Relaxed crystal structures

Rb3VO2S2 (Fmm2), relaxed in r2SCAN+rVV10:
{"group": "Fmm2", "cell": {"a": 10.213, "b": 10.363, "c": 7.884}, "sites": [["Rb", "4a", 0, 0, 0], ["Rb", "8b", 0.25, 0.25, 0.1568], ["V", "4a", 0, 0, 0.5528], ["O", "8d", 0.1323, 0, 0.6766], ["S", "8c", 0, 0.1769, 0.3954]]}

Rb2CS3 (Fmm2), relaxed in r2SCAN+rVV10:
{"group": "Fmm2", "cell": {"a": 8.836, "b": 9.955, "c": 9.252}, "sites": [["Rb", "8b", 0.25, 0.25, 0.154], ["C", "4a", 0, 0, -0.0045], ["S", "4a", 0, 0, 0.1821], ["S", "8c", 0, 0.1503, 0.9032]]}

RbSeCN (Cm), relaxed in r2SCAN+rVV10:
{"group": "Cm", "cell": {"a": 6.114, "b": 5.785, "c": 5.979, "beta": 107.98}, "sites": [["Rb", "2a", 0, 0, 0], ["Se", "2a", 0.4479, 0, 0.6058], ["C", "2a", 0.5236, 0, 0.3418], ["N", "2a", 0.5684, 0, 0.1637]]}

RbBS2 (R3m), relaxed in r2SCAN+rVV10:
{"group": "R3m", "cell": {"a": 10.594, "c": 10.551}, "sites": [["Rb", "9b", 0.5284, 0.4716, 0.98], ["B", "9b", 0.0983, 0.9017, -0.0173], ["S", "9b", 0.1935, 0.8065, 0.0022], ["S", "9b", 0.8978, 0.1022, -0.0295]]}

Rb2PtH3Br3 (P31m), relaxed in r2SCAN+rVV10:
{"group": "P31m", "cell": {"a": 7.191, "c": 4.785}, "sites": [["Rb", "2b", "1/3", "2/3", 0.5], ["Pt", "1a", 0, 0, 0.2883], ["Br", "3c", 0.3158, 0, 0.0055], ["H", "3c", 0.8354, 0, 0.4931]]}

Rb2PtH3I3 (P31m), relaxed in r2SCAN+rVV10:
{"group": "P31m", "cell": {"a": 7.712, "c": 5.043}, "sites": [["Rb", "2b", "1/3", "2/3", 0.5], ["Pt", "1a", 0, 0, 0.2843], ["I", "3c", 0.3148, 0, 0.0054], ["H", "3c", 0.8456, 0, 0.4789]]}

Rb2PtH3Br3 (P31m), relaxed in r2SCAN:
{"group": "P31m", "cell": {"a": 7.348, "c": 4.803}, "sites": [["Rb", "2b", "1/3", "2/3", 0.5], ["Pt", "1a", 0, 0, 0.2846], ["Br", "3c", 0.313, 0, 0.0064], ["H", "3c", 0.8389, 0, 0.4875]]}

Rb2PdH3Br3 (P31m), relaxed in r2SCAN:
{"group": "P31m", "cell": {"a": 7.44, "c": 4.74}, "sites": [["Rb", "2b", "1/3", "2/3", 0.5], ["Pd", "1a", 0, 0, 0.2728], ["Br", "3c", 0.3148, 0, 0.0049], ["H", "3c", 0.852, 0, 0.4922]]}

Rb2PtH3At3 (P31m), relaxed in r2SCAN+rVV10:
{"group": "P31m", "cell": {"a": 7.891, "c": 5.165}, "sites": [["Rb", "2b", "1/3", "2/3", 0.5], ["Pt", "1a", 0, 0, 0.288], ["At", "3c", 0.3161, 0, 0.0064], ["H", "3c", 0.8484, 0, 0.4775]]}

Rb2AgI3 (P-62m), relaxed in r2SCAN:
{"group": "P-62m", "cell": {"a": 8.365, "c": 4.835}, "sites": [["Rb", "2c", "1/3", "2/3", 0], ["Ag", "1b", 0, 0, 0.5], ["I", "3g", 0.3311, 0, 0.5]]}

Rb2PtH2I2 (Pmm2), relaxed in r2SCAN+rVV10:
{"group": "Pmm2", "cell": {"a": 8.419, "b": 4.706, "c": 5.537}, "sites": [["Pt", "1a", 0, 0, 0], ["I", "2e", 0.2691, 0, 0.7137], ["H", "2e", 0.1275, 0, 0.2029], ["Rb", "1b", 0, 0.5, 0.4529], ["Rb", "1d", 0.5, 0.5, 0.1119]]}
